Relaxed structures: F-43m ZnSe(111)A on P-3m1 Pr2O2Se(0001)

4 cells of ZnSe(111)A on 4 of Pr2O2Se(0001), with [01-1] along [11-20]; the film is strained by +0.9% and +0.9% in the plane and −0.5% along its normal. The learned potential PET-MAD placed the film on the substrate, for up to three pairs of terminations. DFT then relaxed up to 6 Å on each side of the interface, with the rest of the substrate held and the rest of the film rigid, and the same atoms of each slab alone.

The interface (24 O, 24 Pr, 40 Se and 28 Zn atoms), relaxed in r2SCAN+rVV10:
116
Lattice="8.0568 0 0 -4.0284 6.9774 0 0 0 56" pbc="T T F"
O -0.002 2.324 6.786
O 4.027 2.324 6.786
O -2.016 5.813 6.786
O 2.012 5.813 6.786
Pr 2.011 1.163 7.348
Pr 6.04 1.163 7.348
Pr -0.003 4.651 7.348
Pr 4.026 4.651 7.348
Se -0.001 0.003 9.442
Se 4.027 0.003 9.442
Se -2.015 3.492 9.442
Se 2.013 3.492 9.442
Pr 0 2.326 11.533
Pr 4.028 2.326 11.533
Pr -2.014 5.814 11.533
Pr 2.014 5.814 11.533
O 2.014 1.163 12.148
O 6.043 1.163 12.148
O 0 4.652 12.148
O 4.028 4.652 12.148
O 0 2.326 13.925
O 4.028 2.326 13.925
O -2.014 5.814 13.925
O 2.014 5.814 13.925
Pr 2.014 1.163 14.539
Pr 6.043 1.163 14.539
Pr 0 4.652 14.539
Pr 4.028 4.652 14.539
Se 0 0 16.577
Se 4.028 0 16.577
Se -2.014 3.489 16.577
Se 2.014 3.489 16.577
Pr 0 2.326 18.615
Pr 4.028 2.326 18.615
Pr -2.014 5.814 18.615
Pr 2.014 5.814 18.615
O 2.014 1.163 19.229
O 6.043 1.163 19.229
O 0 4.652 19.229
O 4.028 4.652 19.229
O 0 2.326 21.006
O 4.028 2.326 21.006
O -2.014 5.814 21.006
O 2.014 5.814 21.006
Pr 2.015 1.163 21.627
Pr 6.04 1.163 21.627
Pr -0.001 4.653 21.627
Pr 4.027 4.652 21.627
Se 0.001 0.02 23.666
Se -1.994 3.477 23.666
Se 1.997 3.477 23.666
Se 0.001 6.976 23.687
Pr 0.002 2.323 25.717
Pr 4.031 2.37 25.724
Pr -2.052 5.788 25.724
Pr 2.059 5.787 25.724
O 4.032 4.648 26.064
O 2 1.169 26.312
O 6.06 1.168 26.314
O 0.003 4.632 26.313
Zn 2.11 1.106 28.343
Zn 5.942 1.099 28.343
Zn 0.003 4.767 28.343
Se -0.002 2.325 28.92
Se 4.027 2.471 28.857
Se -2.143 5.74 28.856
Se 2.156 5.73 28.853
Zn 4.027 2.314 31.294
Zn -2.009 5.815 31.294
Zn 2.01 5.813 31.291
Zn -0.001 2.322 31.399
Se 2.024 3.489 32.111
Se 6.033 3.49 32.11
Se 0.003 6.971 32.1
Se 4.029 6.963 32.111
Zn 2.009 3.488 34.554
Zn 6.038 3.488 34.554
Zn -0.005 6.976 34.554
Zn 4.023 6.976 34.554
Se 2.009 1.162 35.35
Se 6.038 1.162 35.35
Se -0.005 4.65 35.35
Se 4.023 4.65 35.35
Zn 2.009 1.162 37.796
Zn 6.037 1.162 37.796
Zn -0.005 4.651 37.796
Zn 4.023 4.651 37.796
Se -0.005 2.325 38.592
Se 4.023 2.325 38.592
Se -2.019 5.813 38.592
Se 2.009 5.813 38.592
Zn -0.005 2.325 41.039
Zn 4.023 2.325 41.039
Zn -2.019 5.813 41.039
Zn 2.009 5.813 41.039
Se 2.009 3.487 41.835
Se 6.038 3.487 41.835
Se -0.005 6.976 41.835
Se 4.023 6.976 41.835
Zn 2.009 3.488 44.282
Zn 6.038 3.488 44.282
Zn -0.005 6.976 44.282
Zn 4.023 6.976 44.282
Se 2.007 1.164 45.028
Se 6.041 1.163 45.031
Se -0.003 4.647 45.028
Se 4.023 4.649 45.172
Zn 1.866 1.247 47.455
Zn 6.181 1.251 47.458
Zn -0.001 4.491 47.455
Zn 4.022 4.645 47.654
Se 4.022 2.254 48.377
Se -1.964 5.85 48.359
Se 1.953 5.854 48.371
Se -0.001 2.33 48.488
Zn -0.008 6.972 49.132

The strained slab of F-43m ZnSe(111)A alone (28 Se and 28 Zn atoms), relaxed in r2SCAN+rVV10:
56
Lattice="8.0568 0 0 -4.0284 6.9774 0 0 0 33.6" pbc="T T F"
Zn 2.164 1.07 6.612
Zn 5.909 1.077 6.614
Zn 0.001 4.806 6.618
Se 0.007 2.317 6.722
Se 4.034 2.501 6.681
Se -2.172 5.714 6.679
Se 2.173 5.717 6.681
Zn 4.035 2.326 9.129
Zn -2.019 5.8 9.127
Zn 2.03 5.8 9.129
Zn 0.007 2.317 9.21
Se 2.024 3.48 9.971
Se 6.045 3.48 9.971
Se 0.005 6.967 9.956
Se 4.033 6.963 9.971
Zn -2.008 3.478 12.409
Zn 2.021 3.478 12.409
Zn -4.022 6.967 12.409
Zn 0.007 6.967 12.409
Se 2.021 1.152 13.206
Se 6.049 1.152 13.206
Se 0.007 4.641 13.206
Se 4.035 4.641 13.206
Zn 2.021 1.152 15.652
Zn 6.049 1.152 15.652
Zn 0.007 4.641 15.652
Zn 4.035 4.641 15.652
Se 0.007 2.315 16.448
Se 4.035 2.315 16.448
Se -2.008 5.804 16.448
Se 2.021 5.804 16.448
Zn 0.007 2.315 18.895
Zn 4.035 2.315 18.895
Zn -2.008 5.804 18.895
Zn 2.021 5.804 18.895
Se -2.007 3.478 19.691
Se 2.021 3.478 19.691
Se -4.022 6.967 19.691
Se 0.007 6.967 19.691
Zn -2.008 3.478 22.137
Zn 2.021 3.478 22.137
Zn -4.022 6.967 22.137
Zn 0.007 6.967 22.137
Se 2.019 1.155 22.884
Se 6.052 1.154 22.887
Se 0.008 4.637 22.883
Se 4.035 4.639 23.027
Zn 1.878 1.238 25.311
Zn 6.193 1.242 25.314
Zn 0.011 4.481 25.311
Zn 4.033 4.636 25.509
Se 4.034 2.245 26.232
Se -1.953 5.841 26.215
Se 1.965 5.844 26.227
Se 0.01 2.321 26.343
Zn 0.003 6.962 26.988

The interface (24 O, 24 Pr, 40 Se and 28 Zn atoms), relaxed in r2SCAN+rVV10:
116
Lattice="8.0568 0 0 -4.0284 6.9774 0 0 0 57.6" pbc="T T F"
O -0.002 2.324 6.955
O 4.027 2.324 6.955
O -2.016 5.813 6.955
O 2.012 5.813 6.955
Pr 2.011 1.163 7.517
Pr 6.04 1.163 7.517
Pr -0.003 4.651 7.517
Pr 4.026 4.651 7.517
Se -0.001 0.003 9.611
Se 4.027 0.003 9.611
Se -2.015 3.492 9.611
Se 2.013 3.492 9.611
Pr 0 2.326 11.702
Pr 4.028 2.326 11.702
Pr -2.014 5.814 11.702
Pr 2.014 5.814 11.702
O 2.014 1.163 12.316
O 6.043 1.163 12.316
O 0 4.652 12.316
O 4.028 4.652 12.316
O 0 2.326 14.093
O 4.028 2.326 14.093
O -2.014 5.814 14.093
O 2.014 5.814 14.093
Pr 2.014 1.163 14.707
Pr 6.043 1.163 14.707
Pr 0 4.652 14.707
Pr 4.028 4.652 14.707
Se 0 0 16.745
Se 4.028 0 16.745
Se -2.014 3.489 16.745
Se 2.014 3.489 16.745
Pr 0 2.326 18.784
Pr 4.028 2.326 18.784
Pr -2.014 5.814 18.784
Pr 2.014 5.814 18.784
O 2.014 1.163 19.398
O 6.043 1.163 19.398
O 0 4.652 19.398
O 4.028 4.652 19.398
O 0 2.326 21.175
O 4.028 2.326 21.175
O -2.014 5.814 21.175
O 2.014 5.814 21.175
Pr 2.013 1.163 21.792
Pr 6.041 1.163 21.792
Pr -0.001 4.652 21.792
Pr 4.027 4.652 21.785
Se 2.041 3.504 23.831
Se 6.016 3.504 23.831
Se 4.029 6.946 23.831
Se 4.029 0 23.856
Pr 0.002 2.324 25.802
Pr 4.031 2.31 25.907
Pr -2 5.819 25.907
Pr 2.004 5.82 25.907
O 1.963 1.192 26.432
O 6.095 1.192 26.432
O 0.001 4.59 26.431
O 4.029 4.651 26.541
Se -0.004 6.974 28.496
Zn 4.027 2.08 29.991
Zn -1.808 5.929 29.991
Zn 1.799 5.932 29.989
Se 4.021 4.649 30.53
Zn 0.004 2.316 30.867
Se 2.011 1.158 31.103
Se 6.047 1.164 31.092
Se -0.005 4.636 31.091
Zn 4.031 4.643 33.154
Zn 2.008 1.159 33.522
Zn 6.05 1.159 33.514
Zn 0 4.636 33.514
Se 2.013 3.482 34.226
Se 6.042 3.482 34.226
Se -0.001 6.97 34.226
Se 4.028 6.97 34.226
Zn 2.013 3.482 36.672
Zn 6.042 3.482 36.672
Zn -0.001 6.97 36.672
Zn 4.027 6.97 36.672
Se -0.001 2.319 37.468
Se 4.028 2.319 37.468
Se -2.015 5.807 37.468
Se 2.013 5.807 37.468
Zn -0.001 2.319 39.915
Zn 4.028 2.319 39.915
Zn -2.015 5.808 39.915
Zn 2.013 5.808 39.915
Se 2.013 1.156 40.711
Se 6.042 1.156 40.711
Se -0.001 4.644 40.711
Se 4.028 4.644 40.711
Zn 2.013 1.156 43.158
Zn 6.042 1.156 43.158
Zn -0.001 4.645 43.158
Zn 4.028 4.645 43.158
Se 2.013 3.482 43.954
Se 6.042 3.482 43.954
Se -0.001 6.97 43.954
Se 4.028 6.97 43.954
Zn 0 0.015 46.404
Zn -1.994 3.474 46.403
Zn 1.999 3.476 46.403
Zn 0 6.973 46.391
Se 0.003 2.321 47.176
Se 4.03 2.338 47.203
Se -2.029 5.801 47.204
Se 2.029 5.802 47.204
Zn 4.035 1.821 49.579
Zn 0.007 2.327 49.631
Zn -1.575 6.062 49.579
Zn 1.589 6.06 49.582
Se 1.985 1.18 50.587
Se 6.086 1.179 50.586
Se 0.007 4.612 50.592

The strained slab of F-43m ZnSe(111)A alone (28 Se and 28 Zn atoms), relaxed in r2SCAN+rVV10:
56
Lattice="8.0568 0 0 -4.0284 6.9774 0 0 0 35.84" pbc="T T F"
Se -0.005 6.975 6.86
Zn 4.026 2.045 8.38
Zn -1.777 5.949 8.375
Zn 1.766 5.947 8.376
Se 4.022 4.643 8.918
Zn -0.005 2.319 9.277
Se 1.998 1.162 9.494
Se 6.049 1.161 9.497
Se -0.008 4.633 9.495
Zn 4.026 4.64 11.545
Zn 2.006 1.155 11.913
Zn 6.047 1.155 11.916
Zn -0.002 4.634 11.914
Se 2.012 3.477 12.615
Se 6.04 3.477 12.615
Se -0.003 6.965 12.615
Se 4.026 6.965 12.615
Zn 2.012 3.477 15.061
Zn 6.04 3.477 15.061
Zn -0.003 6.965 15.061
Zn 4.026 6.965 15.061
Se -0.003 2.314 15.857
Se 4.026 2.314 15.857
Se -2.017 5.803 15.857
Se 2.012 5.803 15.857
Zn -0.003 2.314 18.304
Zn 4.026 2.314 18.304
Zn -2.017 5.803 18.304
Zn 2.012 5.803 18.304
Se 2.012 1.151 19.1
Se 6.04 1.151 19.1
Se -0.003 4.64 19.1
Se 4.026 4.64 19.1
Zn 2.012 1.151 21.547
Zn 6.04 1.151 21.547
Zn -0.003 4.64 21.547
Zn 4.026 4.64 21.547
Se 2.012 3.477 22.343
Se 6.04 3.477 22.343
Se -0.003 6.965 22.343
Se 4.026 6.965 22.343
Zn -0.002 0.011 24.793
Zn -1.996 3.469 24.792
Zn 1.997 3.471 24.792
Zn -0.002 6.968 24.78
Se 0.002 2.316 25.565
Se 4.028 2.333 25.592
Se -2.03 5.796 25.593
Se 2.027 5.797 25.593
Zn 4.033 1.816 27.968
Zn 0.005 2.322 28.02
Zn -1.576 6.057 27.968
Zn 1.587 6.056 27.971
Se 1.984 1.175 28.976
Se 6.085 1.174 28.975
Se 0.005 4.607 28.98
